Relaxed structures: I4/m Nb5Se4(110) on Pm-3m LaMg(100)

5 cells of Nb5Se4(110) on 8 of LaMg(100), with [1-13] along [012]; the film is strained by +2.9% and +1.2% in the plane and −1.5% along its normal. The learned potential PET-MAD placed the film on the substrate, for up to three pairs of terminations. DFT then relaxed up to 6 Å on each side of the interface, with the rest of the substrate held and the rest of the film rigid, and the same atoms of each slab alone.

The interface (24 La, 24 Mg, 50 Nb and 40 Se atoms), relaxed in r2SCAN+rVV10:
138
Lattice="3.9634 7.9269 0 -11.8903 7.9269 0 0 0 38.4" pbc="T T F"
Mg -1.98 1.974 7.387
Mg -5.943 5.938 7.387
Mg -1.98 5.938 7.387
Mg 1.984 5.938 7.387
Mg -9.906 9.901 7.387
Mg -5.943 9.901 7.387
Mg -1.98 9.901 7.387
Mg -5.943 13.865 7.387
La -3.963 3.959 9.362
La 0 3.96 9.362
La -7.927 7.923 9.362
La -3.963 7.923 9.362
La 0 7.923 9.362
La -7.927 11.886 9.362
La -3.963 11.886 9.362
La -7.927 15.85 9.362
Mg -1.979 1.979 11.346
Mg -5.943 5.942 11.346
Mg -1.979 5.942 11.346
Mg 1.984 5.942 11.346
Mg -9.906 9.906 11.346
Mg -5.943 9.906 11.346
Mg -1.979 9.906 11.346
Mg -5.943 13.869 11.346
La 3.896 7.841 13.244
La -0.022 4.027 13.312
La -3.927 7.833 13.301
La -7.953 8.01 13.252
La -0.033 7.982 13.318
La -7.935 11.885 13.271
La -3.839 11.92 13.268
La -3.937 3.964 13.355
Mg -5.839 13.881 15.03
Mg -10.239 9.801 15.127
Mg -5.698 9.93 15.088
Mg 1.94 5.924 15.246
Mg -1.812 1.901 15.281
Mg -6.068 6.151 15.315
Mg -2.083 9.917 15.252
Mg -1.948 6.011 15.369
La -8.075 11.677 16.709
La -4.111 4.112 17.056
La -7.907 8.387 17.173
La 0.244 7.754 17.258
La -4.3 12.174 17.472
La -7.402 15.335 17.504
La -0.067 3.754 17.609
La -3.884 8.298 17.573
Se -7.287 12.842 19.312
Se -6.007 9.633 19.36
Se -2.652 3.286 19.482
Se -4.387 6.114 19.478
Se 2.509 8.041 19.496
Nb 1.972 5.396 19.706
Nb -5.338 3.625 19.823
Nb -6.862 7.087 19.796
Nb -8.535 10.476 19.772
Nb -0.016 8.922 19.904
Se -0.627 6.269 20.14
Se -9.444 7.888 20.105
Se -2.559 9.28 20.149
Se 0.857 3.077 20.389
Se -3.864 12.571 20.374
Nb -7.65 14.619 21.346
Nb -1.34 2.073 21.445
Nb -4.586 8.215 21.369
Nb -6.131 11.564 21.383
Nb -2.797 5.152 21.462
Nb -5.691 5.681 21.889
Nb 1.416 7.312 21.873
Nb -7.299 8.945 21.856
Nb -8.874 12.097 21.928
Nb -0.094 10.551 21.986
Nb 0.157 4.783 22.329
Nb -8.553 6.421 22.266
Nb -1.398 7.907 22.296
Nb -10.068 9.409 22.312
Nb -2.915 10.986 22.304
Se -5.143 9.969 23.346
Se -0.384 0.447 23.362
Se -3.567 6.821 23.414
Se -6.718 13.181 23.405
Se -1.92 3.668 23.508
Nb -4.496 4.36 24.063
Nb 2.638 5.945 24.063
Nb -6.081 7.531 24.063
Nb 1.053 9.116 24.063
Nb -7.667 10.702 24.063
Se 1.599 3.454 24.215
Se -7.121 5.04 24.215
Se 0.013 6.625 24.215
Se -8.706 8.211 24.215
Se -1.572 9.796 24.215
Se -1.949 1.666 26.443
Se -3.534 4.836 26.443
Se -5.12 8.007 26.443
Se -6.705 11.178 26.443
Se -8.29 14.348 26.443
Nb -6.158 5.512 26.602
Nb 0.976 7.097 26.602
Nb -7.744 8.683 26.602
Nb -0.609 10.268 26.602
Nb -9.329 11.853 26.602
Se 0.039 4.646 27.196
Se -8.681 6.231 27.196
Se -1.547 7.817 27.196
Se -10.266 9.402 27.196
Se -3.132 10.988 27.196
Nb -0.525 0.398 28.334
Nb -2.11 3.568 28.334
Nb -3.696 6.739 28.334
Nb -5.281 9.91 28.334
Nb -6.866 13.081 28.334
Nb -4.959 4.13 28.739
Nb 2.176 5.715 28.739
Nb -6.544 7.3 28.739
Nb 0.59 8.886 28.739
Nb -8.129 10.471 28.739
Nb 0.962 3.125 29.209
Nb -0.624 6.296 29.209
Nb -9.344 7.881 29.209
Nb -2.209 9.466 29.209
Nb -3.795 12.637 29.209
Se -1.126 2.076 30.386
Se -2.712 5.246 30.386
Se -4.297 8.417 30.386
Se -5.882 11.588 30.386
Se -7.468 14.759 30.386
Nb -3.659 2.793 30.676
Nb -5.244 5.964 30.676
Nb 1.89 7.549 30.676
Nb -6.83 9.135 30.676
Nb -8.415 12.305 30.676
Se 0.909 5.078 31.108
Se -7.811 6.663 31.108
Se -0.676 8.248 31.108
Se -9.396 9.834 31.108
Se -2.262 11.419 31.108

The strained slab of I4/m Nb5Se4(110) alone (50 Nb and 40 Se atoms), relaxed in r2SCAN+rVV10:
90
Lattice="3.9634 7.9269 0 -11.8903 7.9269 0 0 0 25.6" pbc="T T F"
Se -2.944 3.241 6.958
Se -4.386 6.436 6.995
Se 2.645 7.915 6.963
Se -6.166 9.503 6.955
Se -7.581 12.772 6.987
Nb -5.506 4.041 7.437
Nb 1.737 5.384 7.433
Nb -6.964 6.947 7.441
Se 0.617 3.01 7.512
Nb 0.126 8.698 7.463
Nb -8.707 10.406 7.451
Se -4.112 12.508 7.493
Se -0.809 6.226 7.681
Se -9.5 7.848 7.717
Se -2.422 9.44 7.686
Nb -1.409 1.989 8.846
Nb -2.891 5.172 8.873
Nb -4.54 8.425 8.859
Nb -6.098 11.467 8.871
Nb -7.664 14.727 8.874
Nb -5.626 5.816 9.428
Nb 1.452 7.327 9.393
Nb -7.309 8.938 9.386
Nb -0.177 10.58 9.392
Nb -8.815 12.175 9.431
Nb 0.24 4.702 9.687
Nb -8.439 6.264 9.687
Nb -1.347 7.958 9.73
Nb -10.137 9.634 9.689
Nb -3.015 11.204 9.681
Se -0.383 0.526 10.857
Se -1.962 3.666 10.87
Se -3.512 6.881 10.863
Se -5.146 10.023 10.893
Se -6.679 13.204 10.874
Nb -4.496 4.4 11.536
Nb 2.638 5.985 11.536
Nb -6.082 7.571 11.536
Nb 1.053 9.156 11.536
Nb -7.667 10.742 11.536
Se 1.599 3.494 11.688
Se -7.121 5.08 11.688
Se 0.013 6.665 11.688
Se -8.706 8.251 11.688
Se -1.572 9.836 11.688
Se -1.949 1.706 13.916
Se -3.534 4.876 13.916
Se -5.12 8.047 13.916
Se -6.705 11.218 13.916
Se -8.291 14.389 13.916
Nb -6.159 5.552 14.074
Nb 0.976 7.137 14.074
Nb -7.744 8.723 14.074
Nb -0.61 10.308 14.074
Nb -9.329 11.893 14.074
Se 0.038 4.686 14.669
Se -8.681 6.271 14.669
Se -1.547 7.857 14.669
Se -10.267 9.442 14.669
Se -3.132 11.028 14.669
Nb -0.525 0.438 15.806
Nb -2.11 3.608 15.806
Nb -3.696 6.779 15.806
Nb -5.281 9.95 15.806
Nb -6.867 13.121 15.806
Nb -4.959 4.17 16.212
Nb 2.175 5.755 16.212
Nb -6.544 7.34 16.212
Nb 0.59 8.926 16.212
Nb -8.13 10.511 16.212
Nb 0.961 3.165 16.682
Nb -0.624 6.336 16.682
Nb -9.344 7.921 16.682
Nb -2.209 9.507 16.682
Nb -3.795 12.677 16.682
Se -1.126 2.116 17.859
Se -2.712 5.286 17.859
Se -4.297 8.457 17.859
Se -5.883 11.628 17.859
Se -7.468 14.799 17.859
Nb -3.659 2.833 18.149
Nb -5.244 6.004 18.149
Nb 1.89 7.589 18.149
Nb -6.83 9.175 18.149
Nb -8.415 12.345 18.149
Se 0.909 5.118 18.581
Se -7.811 6.703 18.581
Se -0.677 8.288 18.581
Se -9.396 9.874 18.581
Se -2.262 11.459 18.581

The interface (24 La, 24 Mg, 50 Nb and 40 Se atoms), relaxed in r2SCAN+rVV10:
138
Lattice="3.9634 7.9269 0 -11.8903 7.9269 0 0 0 35.84" pbc="T T F"
La -3.967 3.962 6.532
La -0.004 3.962 6.532
La -7.931 7.925 6.532
La -3.967 7.925 6.532
La -0.004 7.925 6.532
La 3.96 7.925 6.532
La -7.931 11.889 6.532
La -3.967 11.889 6.532
Mg -1.983 1.981 8.376
Mg -5.947 5.944 8.376
Mg -1.983 5.944 8.376
Mg 1.98 5.945 8.376
Mg -9.91 9.908 8.376
Mg -5.947 9.908 8.376
Mg -1.983 9.908 8.376
Mg -5.947 13.871 8.376
La -3.968 3.964 10.344
La -0.005 3.964 10.344
La -7.932 7.928 10.344
La -3.968 7.928 10.344
La -0.005 7.928 10.344
La 3.959 7.928 10.344
La -7.932 11.891 10.344
La -3.968 11.891 10.344
Mg 1.933 6.191 12.193
Mg -2.039 1.842 12.27
Mg -2.1 9.748 12.317
Mg -1.872 6.028 12.36
Mg -5.868 9.802 12.381
Mg -5.994 13.681 12.722
Mg -6.467 6.434 13.043
Mg -9.351 8.665 13.157
La -8.548 11.615 13.406
La 0.374 3.607 13.588
La -4.083 4.046 13.746
La 0.072 7.903 14.283
La 3.722 7.804 14.742
La -4.047 11.474 14.669
La -3.66 8.011 14.894
Mg -6.685 9.488 15.207
Mg -2.173 2.427 15.743
Mg -1.614 5.328 15.719
Mg -7.119 12.565 15.848
Mg 1.666 5.407 15.997
Mg -5.53 5.566 16.095
La -8.594 7.091 16.089
Mg -9.54 10.304 16.181
Mg -1.272 10.377 16.319
Se -11.023 8.379 17.611
Se -3.884 9.955 17.554
Se -2.542 6.79 17.818
Se -0.902 3.419 17.901
Se -5.664 12.934 17.97
Nb -3.478 4.261 18.127
Nb -5.126 7.637 18.143
Nb 2.236 8.736 18.144
Nb -6.508 10.35 18.109
Nb -8.242 13.973 18.215
Se -6.006 4.994 18.734
Se 1.06 6.462 18.723
Se -0.369 9.669 18.722
Se -9.092 11.316 18.689
Se -7.65 8.084 18.781
Nb 0.581 2.126 19.777
Nb -1.132 5.411 19.759
Nb -9.891 7.108 19.764
Nb -2.685 8.693 19.766
Nb -4.163 11.593 19.767
Nb -2.26 2.796 20.258
Nb -3.877 6.045 20.252
Nb -7.025 12.31 20.266
Nb 3.255 7.591 20.374
Nb -5.441 9.171 20.352
Nb -5.07 3.411 20.726
Nb 2.066 4.976 20.754
Nb -6.644 6.586 20.77
Nb 0.453 8.152 20.765
Nb -8.28 9.757 20.756
Se -0.141 3.884 21.745
Se -4.899 13.388 21.701
Se -1.737 7.072 21.759
Se -10.412 8.654 21.865
Se -3.269 10.241 21.861
Nb -1.062 1.446 22.478
Nb -2.647 4.616 22.478
Nb -4.233 7.787 22.478
Nb -5.818 10.958 22.478
Nb -7.403 14.129 22.478
Se -5.272 5.296 22.63
Se 1.862 6.882 22.63
Se -6.857 8.467 22.63
Se 0.277 10.052 22.63
Se -8.443 11.638 22.63
Se -0.1 1.922 24.858
Se -1.685 5.093 24.858
Se -3.271 8.263 24.858
Se -4.856 11.434 24.858
Se -6.442 14.605 24.858
Nb -2.724 2.597 25.016
Nb -4.309 5.768 25.016
Nb 2.825 7.354 25.016
Nb -5.895 8.939 25.016
Nb -7.48 12.11 25.016
Se 1.887 4.903 25.611
Se -6.832 6.488 25.611
Se 0.302 8.073 25.611
Se -8.418 9.659 25.611
Se -1.283 11.244 25.611
Nb -0.261 3.825 26.748
Nb -1.847 6.996 26.748
Nb -10.566 8.581 26.748
Nb -3.432 10.166 26.748
Nb -5.018 13.337 26.748
Nb -1.524 1.215 27.154
Nb -3.11 4.386 27.154
Nb -4.695 7.557 27.154
Nb -6.281 10.728 27.154
Nb -7.866 13.898 27.154
Nb -5.909 4.967 27.624
Nb 1.225 6.552 27.624
Nb -7.495 8.137 27.624
Nb -0.36 9.723 27.624
Nb -9.08 11.308 27.624
Se 0.723 2.332 28.801
Se -0.863 5.503 28.801
Se -9.582 7.088 28.801
Se -2.448 8.674 28.801
Se -4.034 11.844 28.801
Nb -1.81 3.05 29.091
Nb -3.396 6.22 29.091
Nb 3.739 7.806 29.091
Nb -4.981 9.391 29.091
Nb -6.566 12.562 29.091
Se -4.376 3.749 29.523
Se -5.962 6.919 29.523
Se 1.172 8.505 29.523
Se -7.547 10.09 29.523
Se -9.133 13.261 29.523
